Relaxed surfaces of Li15Sn4 (I-43d)

Miller indices refer to the conventional cell with roughly a = 11.2 Å. A slab's termination, or an adsorbate's site, needn't be the most stable one. Unless it was free, the lattice is the bulk crystal's, which may come from another functional.

A (110) slab (60 Li and 16 Sn atoms), relaxed in RPBE with the first 30 atoms held:
76
Lattice="9.8732 0 0 -3.2911 18.6171 0 0 0 22.3414" pbc="T T F"
Sn 3.559 1.948 9.812
Sn 6.85 11.256 9.812
Li 6.167 3.081 9.852
Li -0.415 12.389 9.852
Li 0.823 0.582 10.163
Li 8.701 4.345 10.156
Li 4.114 9.89 10.163
Li 2.119 13.654 10.156
Li 1.611 5.91 10.403
Li 4.902 15.218 10.403
Li 6.547 6.437 10.707
Li -0.035 15.745 10.707
Li -1.172 9.166 10.938
Li 2.119 18.475 10.938
Li 4.114 4.654 11.171
Li -2.468 13.963 11.171
Li 8.204 1.833 11.404
Li 1.622 11.142 11.404
Li 1.622 2.954 11.634
Li 4.913 12.263 11.634
Li 3.764 7.433 11.939
Li -2.818 16.741 11.939
Li 2.876 0.226 12.185
Li -0.823 6.4 12.178
Li 6.167 9.535 12.185
Li 2.468 15.708 12.178
Li 4.913 2.194 12.49
Sn 6.85 4.275 12.529
Li -1.669 11.502 12.49
Sn 0.268 13.583 12.529
Li 9.02 4.563 7.434
Li 3.553 9.365 7.447
Li -3.027 18.585 7.412
Li 1.614 6.693 7.598
Li 4.881 15.906 7.634
Li 6.494 6.012 7.936
Li 0.28 14.981 7.974
Li 5.917 0.664 8.201
Li -0.726 9.992 8.185
Li 3.852 4.314 8.326
Li 7.221 13.557 8.277
Sn 8.477 2.023 8.468
Li 1.257 2.803 8.528
Sn 1.825 11.316 8.537
Li 4.443 12.279 8.557
Li 6.503 8.661 8.837
Li -0.037 17.899 8.786
Sn -0.854 6.998 8.948
Sn 4.083 7.023 9.036
Sn -2.421 16.242 8.976
Sn 2.524 16.35 9.128
Li 1.543 8.635 9.527
Li 4.914 17.975 9.527
Li 4.498 17.653 12.742
Li 1.195 8.388 12.882
Sn 0.21 0.761 13.217
Sn 1.926 5.379 13.337
Sn 5.204 14.772 13.326
Sn 3.557 10.097 13.415
Li -0.409 3.678 13.533
Li 2.825 13.041 13.519
Li 6.771 6.751 13.77
Sn -1.421 8.967 13.844
Li 0.131 16.177 13.809
Sn 1.88 18.338 13.816
Li 4.542 4.719 14.049
Li -2.051 14.06 14.024
Li 7.29 1.649 14.122
Li 0.689 10.972 14.183
Li 2.197 2.452 14.377
Li 5.32 12.166 14.416
Li 3.086 7.625 14.736
Li 6.368 17.048 14.719
Li -0.096 6.692 14.91
Li 5.885 9.319 14.906
Li 3.194 16.082 14.905

A (110) slab (60 Li and 16 Sn atoms), relaxed in RPBE with the first 43 atoms held:
76
Lattice="9.8732 0 0 -3.2911 18.6171 0 0 0 22.3414" pbc="T T F"
Li 9.02 4.563 6.184
Li 3.553 9.365 6.197
Li -3.027 18.585 6.162
Li 1.614 6.693 6.348
Li 4.881 15.906 6.384
Li 6.494 6.012 6.686
Li 0.28 14.981 6.724
Li -0.726 9.992 6.935
Li 5.917 0.664 6.951
Li 7.221 13.557 7.027
Li 3.852 4.314 7.076
Sn 8.477 2.023 7.218
Li 1.257 2.803 7.278
Sn 1.825 11.316 7.287
Li 4.443 12.279 7.307
Li -0.037 17.899 7.536
Li 6.503 8.661 7.587
Sn -0.854 6.998 7.698
Sn -2.421 16.242 7.726
Sn 4.083 7.023 7.786
Sn 2.524 16.35 7.878
Li 1.543 8.635 8.277
Li 4.914 17.975 8.277
Sn 3.559 1.948 8.562
Li 6.167 3.081 8.602
Sn 6.85 11.256 8.562
Li -0.415 12.389 8.602
Li 0.823 0.582 8.913
Li 8.701 4.345 8.906
Li 4.114 9.89 8.913
Li 2.119 13.654 8.906
Li 1.611 5.91 9.153
Li 4.902 15.218 9.153
Li 6.547 6.437 9.457
Li -0.035 15.745 9.457
Li -1.172 9.166 9.688
Li 2.119 18.475 9.688
Li 4.114 4.654 9.921
Li -2.468 13.963 9.921
Li 8.204 1.833 10.154
Li 1.622 11.142 10.154
Li 1.622 2.954 10.384
Li 4.913 12.263 10.384
Li -2.841 16.692 10.636
Li 2.82 0.153 10.746
Li 3.751 7.457 10.704
Li -0.756 6.388 10.805
Li 6.108 9.561 10.846
Li 2.44 15.712 10.847
Li 4.884 2.141 11.198
Li -1.711 11.482 11.233
Sn 6.901 4.204 11.341
Sn 0.245 13.607 11.33
Li 4.412 17.616 11.488
Li 1.161 8.422 11.598
Sn 0.188 0.689 11.938
Sn 1.894 5.494 11.991
Sn 5.176 14.741 12.051
Sn 3.523 10.107 12.155
Li 2.806 13.025 12.249
Li -0.285 3.601 12.39
Li 6.754 6.714 12.481
Li 0.015 16.205 12.539
Sn 1.815 18.286 12.545
Sn -1.472 8.96 12.553
Li 4.455 4.637 12.801
Li -2.089 14.033 12.791
Li 7.282 1.579 12.852
Li 0.645 10.985 12.923
Li 5.299 12.15 13.179
Li 2.596 0.754 13.415
Li 3.019 7.643 13.493
Li 6.319 17.002 13.452
Li -0.159 6.674 13.581
Li 5.842 9.291 13.593
Li 3.084 15.992 13.583

A (110) slab with H added as an adsorbate (1 H, 60 Li and 16 Sn atoms), relaxed in RPBE with the first 43 atoms held:
77
Lattice="9.8732 0 0 -3.2911 18.6171 0 0 0 22.3414" pbc="T T F"
Li -0.096 6.692 6.182
Li 5.885 9.319 6.185
Li 3.194 16.082 6.186
Li 3.086 7.625 6.355
Li 6.368 17.048 6.372
Li 2.197 2.452 6.715
Li 5.32 12.166 6.675
Li 0.689 10.972 6.909
Li 7.29 1.649 6.97
Li 4.542 4.719 7.042
Li -2.051 14.06 7.068
Sn -1.421 8.967 7.248
Li 6.771 6.751 7.322
Li 0.131 16.177 7.282
Sn 1.88 18.338 7.276
Li -0.409 3.678 7.558
Li 2.825 13.041 7.572
Sn 3.557 10.097 7.677
Sn 1.926 5.379 7.754
Sn 5.204 14.772 7.765
Sn 0.21 0.761 7.874
Li 1.195 8.388 8.209
Li 4.498 17.653 8.349
Li 4.913 2.194 8.602
Sn 6.85 4.275 8.562
Li -1.669 11.502 8.602
Sn 0.268 13.583 8.562
Li 2.876 0.226 8.906
Li -0.823 6.4 8.913
Li 6.167 9.535 8.906
Li 2.468 15.708 8.913
Li 3.764 7.433 9.153
Li -2.818 16.741 9.153
Li 1.622 2.954 9.457
Li 4.913 12.263 9.457
Li 8.204 1.833 9.688
Li 1.622 11.142 9.688
Li 4.114 4.654 9.921
Li -2.468 13.963 9.921
Li -1.172 9.166 10.154
Li 2.119 18.475 10.154
Li 6.547 6.437 10.384
Li -0.035 15.745 10.384
Li 1.601 5.955 10.622
Li 4.941 15.222 10.632
Li 4.089 9.885 10.824
Li 2.207 13.677 10.755
Li 0.862 0.557 10.886
Li 8.687 4.417 10.861
Li -0.356 12.421 11.196
Sn 3.598 1.86 11.289
Li 6.154 3.111 11.259
Sn 6.852 11.285 11.344
Li 4.906 18.014 11.487
Li 1.605 8.61 11.713
Sn 4.168 6.997 11.992
Sn -2.521 16.324 12.011
Sn 2.558 16.335 11.965
Sn -0.803 7.039 12.078
Li 6.555 8.613 12.243
Li -0.029 17.796 12.396
Sn 8.507 2.083 12.539
Sn 1.912 11.332 12.516
Li 4.486 12.363 12.527
Li 5.971 0.647 12.848
Li 1.371 2.783 12.763
Li 7.348 13.648 12.837
Li 3.533 4.319 12.88
Li -0.701 10.024 12.877
Li 6.635 5.8 13.099
Li 1.707 14.051 13.417
Li 4.893 15.909 13.442
Li 1.737 6.331 13.452
Li -0.323 4.58 13.569
Li 3.673 9.361 13.575
Li -3.104 18.599 13.634
H 1.67 4.443 13.676

A (110) slab with H added as an adsorbate (1 H, 60 Li and 16 Sn atoms), relaxed in RPBE with the first 43 atoms held:
77
Lattice="9.8732 0 0 -3.2911 18.6171 0 0 0 22.3414" pbc="T T F"
Li 9.02 4.563 6.184
Li 3.553 9.365 6.197
Li -3.027 18.585 6.162
Li 1.614 6.693 6.348
Li 4.881 15.906 6.384
Li 6.494 6.012 6.686
Li 0.28 14.981 6.724
Li -0.726 9.992 6.935
Li 5.917 0.664 6.951
Li 7.221 13.557 7.027
Li 3.852 4.314 7.076
Sn 8.477 2.023 7.218
Li 1.257 2.803 7.278
Sn 1.825 11.316 7.287
Li 4.443 12.279 7.307
Li -0.037 17.899 7.536
Li 6.503 8.661 7.587
Sn -0.854 6.998 7.698
Sn -2.421 16.242 7.726
Sn 4.083 7.023 7.786
Sn 2.524 16.35 7.878
Li 1.543 8.635 8.277
Li 4.914 17.975 8.277
Sn 3.559 1.948 8.562
Li 6.167 3.081 8.602
Sn 6.85 11.256 8.562
Li -0.415 12.389 8.602
Li 0.823 0.582 8.913
Li 8.701 4.345 8.906
Li 4.114 9.89 8.913
Li 2.119 13.654 8.906
Li 1.611 5.91 9.153
Li 4.902 15.218 9.153
Li 6.547 6.437 9.457
Li -0.035 15.745 9.457
Li -1.172 9.166 9.688
Li 2.119 18.475 9.688
Li 4.114 4.654 9.921
Li -2.468 13.963 9.921
Li 8.204 1.833 10.154
Li 1.622 11.142 10.154
Li 1.622 2.954 10.384
Li 4.913 12.263 10.384
Li 3.722 7.481 10.62
Li -2.827 16.68 10.642
Li 2.824 0.16 10.746
Li -0.783 6.384 10.849
Li 6.114 9.568 10.872
Li 2.446 15.694 10.853
Li -1.665 11.48 11.208
Li 4.802 2.22 11.301
Sn 6.893 4.192 11.292
Sn 0.275 13.615 11.341
Li 4.421 17.588 11.496
Li 1.208 8.414 11.65
Sn 1.894 5.468 11.939
Sn 0.193 0.684 11.954
Sn 3.506 10.085 12.084
Sn 5.197 14.683 12.072
Li 2.855 12.963 12.282
Li -0.313 3.635 12.364
Sn -1.478 8.958 12.536
Li 0.004 16.212 12.534
Sn 1.825 18.277 12.537
Li 7.287 1.58 12.838
Li 6.812 6.597 12.764
Li -2.062 14.004 12.81
Li 4.608 5.096 12.901
Li 0.651 10.975 12.9
Li 5.463 11.912 13.117
Li 2.604 0.728 13.438
Li 3.346 7.475 13.438
Li 6.326 16.974 13.464
Li -0.005 6.768 13.624
Li 5.694 8.804 13.574
Li 3.074 15.957 13.575
H 5.144 6.901 13.689

A (110) slab with H added as an adsorbate (1 H, 60 Li and 16 Sn atoms), relaxed in RPBE with the first 43 atoms held:
77
Lattice="9.8732 0 0 -3.2911 18.6171 0 0 0 22.3414" pbc="T T F"
Li 9.02 4.563 6.184
Li 3.553 9.365 6.197
Li -3.027 18.585 6.162
Li 1.614 6.693 6.348
Li 4.881 15.906 6.384
Li 6.494 6.012 6.686
Li 0.28 14.981 6.724
Li -0.726 9.992 6.935
Li 5.917 0.664 6.951
Li 7.221 13.557 7.027
Li 3.852 4.314 7.076
Sn 8.477 2.023 7.218
Li 1.257 2.803 7.278
Sn 1.825 11.316 7.287
Li 4.443 12.279 7.307
Li -0.037 17.899 7.536
Li 6.503 8.661 7.587
Sn -0.854 6.998 7.698
Sn -2.421 16.242 7.726
Sn 4.083 7.023 7.786
Sn 2.524 16.35 7.878
Li 1.543 8.635 8.277
Li 4.914 17.975 8.277
Sn 3.559 1.948 8.562
Li 6.167 3.081 8.602
Sn 6.85 11.256 8.562
Li -0.415 12.389 8.602
Li 0.823 0.582 8.913
Li 8.701 4.345 8.906
Li 4.114 9.89 8.913
Li 2.119 13.654 8.906
Li 1.611 5.91 9.153
Li 4.902 15.218 9.153
Li 6.547 6.437 9.457
Li -0.035 15.745 9.457
Li -1.172 9.166 9.688
Li 2.119 18.475 9.688
Li 4.114 4.654 9.921
Li -2.468 13.963 9.921
Li 8.204 1.833 10.154
Li 1.622 11.142 10.154
Li 1.622 2.954 10.384
Li 4.913 12.263 10.384
Li -2.84 16.7 10.623
Li 2.768 0.203 10.735
Li 3.756 7.458 10.71
Li -0.748 6.374 10.81
Li 6.112 9.565 10.846
Li 2.458 15.704 10.858
Li 4.904 2.171 11.175
Li -1.7 11.471 11.219
Sn 6.91 4.193 11.337
Sn 0.227 13.59 11.312
Li 4.423 17.654 11.539
Li 1.17 8.417 11.594
Sn 0.211 0.7 11.92
Sn 1.91 5.486 11.998
Sn 5.161 14.775 12.067
Sn 3.524 10.121 12.157
Li 2.789 13.068 12.271
Li -0.274 3.61 12.378
Li 6.778 6.698 12.487
Sn -1.466 8.954 12.551
Sn 1.682 18.319 12.617
Li 0.137 16.04 12.68
Li 4.475 4.665 12.784
Li -2.107 14.03 12.765
Li 7.333 1.582 12.872
Li 0.64 10.984 12.917
Li 5.271 12.173 13.188
Li 2.529 1.042 13.444
Li 6.455 16.994 13.41
H 3.364 18.315 13.44
Li 3.03 7.65 13.488
Li -0.14 6.673 13.584
Li 5.847 9.298 13.586
Li 3.184 16.121 13.621

A (110) slab with OH added as an adsorbate (1 H, 60 Li, 1 O and 16 Sn atoms), relaxed in RPBE with the first 43 atoms held:
78
Lattice="9.8732 0 0 -3.2911 18.6171 0 0 0 22.3414" pbc="T T F"
Li 9.02 4.563 6.184
Li 3.553 9.365 6.197
Li -3.027 18.585 6.162
Li 1.614 6.693 6.348
Li 4.881 15.906 6.384
Li 6.494 6.012 6.686
Li 0.28 14.981 6.724
Li -0.726 9.992 6.935
Li 5.917 0.664 6.951
Li 7.221 13.557 7.027
Li 3.852 4.314 7.076
Sn 8.477 2.023 7.218
Li 1.257 2.803 7.278
Sn 1.825 11.316 7.287
Li 4.443 12.279 7.307
Li -0.037 17.899 7.536
Li 6.503 8.661 7.587
Sn -0.854 6.998 7.698
Sn -2.421 16.242 7.726
Sn 4.083 7.023 7.786
Sn 2.524 16.35 7.878
Li 1.543 8.635 8.277
Li 4.914 17.975 8.277
Sn 3.559 1.948 8.562
Li 6.167 3.081 8.602
Sn 6.85 11.256 8.562
Li -0.415 12.389 8.602
Li 0.823 0.582 8.913
Li 8.701 4.345 8.906
Li 4.114 9.89 8.913
Li 2.119 13.654 8.906
Li 1.611 5.91 9.153
Li 4.902 15.218 9.153
Li 6.547 6.437 9.457
Li -0.035 15.745 9.457
Li -1.172 9.166 9.688
Li 2.119 18.475 9.688
Li 4.114 4.654 9.921
Li -2.468 13.963 9.921
Li 8.204 1.833 10.154
Li 1.622 11.142 10.154
Li 1.622 2.954 10.384
Li 4.913 12.263 10.384
Li 3.686 7.493 10.599
Li -2.824 16.68 10.641
Li 2.825 0.159 10.747
Li -0.79 6.391 10.851
Li 6.118 9.562 10.874
Li 2.448 15.692 10.852
Li -1.66 11.48 11.199
Li 4.8 2.222 11.312
Sn 6.902 4.191 11.293
Sn 0.283 13.61 11.341
Li 4.423 17.586 11.495
Li 1.211 8.417 11.661
Sn 1.883 5.472 11.935
Sn 0.193 0.682 11.953
Sn 3.505 10.081 12.079
Sn 5.205 14.675 12.076
Li 2.865 12.96 12.289
Li -0.31 3.628 12.373
Sn -1.471 8.964 12.55
Li 0.01 16.204 12.534
Sn 1.826 18.273 12.539
Li 7.291 1.572 12.835
Li 6.829 6.576 12.832
Li -2.053 13.998 12.81
Li 4.619 5.159 12.917
Li 0.654 10.987 12.902
Li 5.481 11.886 13.112
Li 2.6 0.699 13.439
Li 3.347 7.455 13.491
Li 6.332 16.969 13.461
Li 0.005 6.772 13.623
Li 5.672 8.744 13.578
Li 3.082 15.956 13.574
O 5.16 6.846 13.897
H 5.336 6.609 14.822

A (110) slab with OH added as an adsorbate (1 H, 60 Li, 1 O and 16 Sn atoms), relaxed in RPBE with the first 43 atoms held:
78
Lattice="9.8732 0 0 -3.2911 18.6171 0 0 0 22.3414" pbc="T T F"
Li -0.096 6.692 6.182
Li 5.885 9.319 6.185
Li 3.194 16.082 6.186
Li 3.086 7.625 6.355
Li 6.368 17.048 6.372
Li 2.197 2.452 6.715
Li 5.32 12.166 6.675
Li 0.689 10.972 6.909
Li 7.29 1.649 6.97
Li 4.542 4.719 7.042
Li -2.051 14.06 7.068
Sn -1.421 8.967 7.248
Li 6.771 6.751 7.322
Li 0.131 16.177 7.282
Sn 1.88 18.338 7.276
Li -0.409 3.678 7.558
Li 2.825 13.041 7.572
Sn 3.557 10.097 7.677
Sn 1.926 5.379 7.754
Sn 5.204 14.772 7.765
Sn 0.21 0.761 7.874
Li 1.195 8.388 8.209
Li 4.498 17.653 8.349
Li 4.913 2.194 8.602
Sn 6.85 4.275 8.562
Li -1.669 11.502 8.602
Sn 0.268 13.583 8.562
Li 2.876 0.226 8.906
Li -0.823 6.4 8.913
Li 6.167 9.535 8.906
Li 2.468 15.708 8.913
Li 3.764 7.433 9.153
Li -2.818 16.741 9.153
Li 1.622 2.954 9.457
Li 4.913 12.263 9.457
Li 8.204 1.833 9.688
Li 1.622 11.142 9.688
Li 4.114 4.654 9.921
Li -2.468 13.963 9.921
Li -1.172 9.166 10.154
Li 2.119 18.475 10.154
Li 6.547 6.437 10.384
Li -0.035 15.745 10.384
Li 1.605 6 10.596
Li 4.937 15.222 10.625
Li 4.086 9.887 10.811
Li 2.202 13.677 10.754
Li 0.859 0.558 10.897
Li 8.697 4.41 10.863
Li -0.356 12.419 11.196
Sn 3.598 1.851 11.288
Li 6.151 3.107 11.257
Sn 6.849 11.278 11.352
Li 4.9 18.006 11.48
Li 1.618 8.611 11.747
Sn 4.182 7.003 11.992
Sn -2.529 16.318 12.011
Sn 2.552 16.334 11.966
Sn -0.79 7.039 12.071
Li 6.572 8.604 12.25
Li -0.037 17.789 12.403
Sn 1.916 11.335 12.519
Li 4.483 12.384 12.514
Sn 8.499 2.077 12.552
Li 1.388 2.744 12.849
Li 7.35 13.643 12.839
Li 5.964 0.637 12.852
Li 3.473 4.33 12.897
Li -0.696 10.027 12.877
Li 6.658 5.782 13.094
Li 1.703 14.052 13.418
Li 4.885 15.887 13.434
Li 1.759 6.32 13.509
Li -0.256 4.574 13.574
Li 3.728 9.397 13.558
Li -3.154 18.563 13.641
O 1.716 4.405 13.898
H 1.886 4.161 14.822

A (110) slab (60 Li and 16 Sn atoms), relaxed in RPBE with the first 43 atoms held:
76
Lattice="9.8732 0 0 -3.2911 18.6171 0 0 0 22.3414" pbc="T T F"
Li -0.096 6.692 6.182
Li 5.885 9.319 6.185
Li 3.194 16.082 6.186
Li 3.086 7.625 6.355
Li 6.368 17.048 6.372
Li 2.197 2.452 6.715
Li 5.32 12.166 6.675
Li 0.689 10.972 6.909
Li 7.29 1.649 6.97
Li 4.542 4.719 7.042
Li -2.051 14.06 7.068
Sn -1.421 8.967 7.248
Li 6.771 6.751 7.322
Li 0.131 16.177 7.282
Sn 1.88 18.338 7.276
Li -0.409 3.678 7.558
Li 2.825 13.041 7.572
Sn 3.557 10.097 7.677
Sn 1.926 5.379 7.754
Sn 5.204 14.772 7.765
Sn 0.21 0.761 7.874
Li 1.195 8.388 8.209
Li 4.498 17.653 8.349
Li 4.913 2.194 8.602
Sn 6.85 4.275 8.562
Li -1.669 11.502 8.602
Sn 0.268 13.583 8.562
Li 2.876 0.226 8.906
Li -0.823 6.4 8.913
Li 6.167 9.535 8.906
Li 2.468 15.708 8.913
Li 3.764 7.433 9.153
Li -2.818 16.741 9.153
Li 1.622 2.954 9.457
Li 4.913 12.263 9.457
Li 8.204 1.833 9.688
Li 1.622 11.142 9.688
Li 4.114 4.654 9.921
Li -2.468 13.963 9.921
Li -1.172 9.166 10.154
Li 2.119 18.475 10.154
Li 6.547 6.437 10.384
Li -0.035 15.745 10.384
Li 4.936 15.244 10.634
Li 1.607 5.894 10.716
Li 0.837 0.503 10.838
Li 8.697 4.401 10.846
Li 4.089 9.909 10.808
Li 2.2 13.69 10.754
Li 6.194 3.093 11.228
Li -0.358 12.41 11.193
Sn 3.59 1.879 11.325
Sn 6.851 11.283 11.342
Li 4.896 18.027 11.529
Li 1.594 8.674 11.572
Sn 4.115 7.012 12.038
Sn -2.525 16.325 12.014
Sn 2.553 16.344 11.976
Sn -0.816 7.028 12.125
Li 6.537 8.655 12.245
Li -0.037 17.801 12.394
Li 1.264 2.773 12.507
Sn 1.909 11.343 12.511
Li 4.484 12.384 12.516
Sn 8.475 2.072 12.59
Li 3.855 4.295 12.766
Li 7.339 13.65 12.829
Li 5.936 0.666 12.887
Li -0.685 10.014 12.889
Li 6.536 5.98 13.138
Li 1.702 14.061 13.421
Li 1.659 6.756 13.507
Li 3.701 9.427 13.548
Li 4.893 15.92 13.46
Li 0.24 0.013 13.635
Li -0.776 4.597 13.587
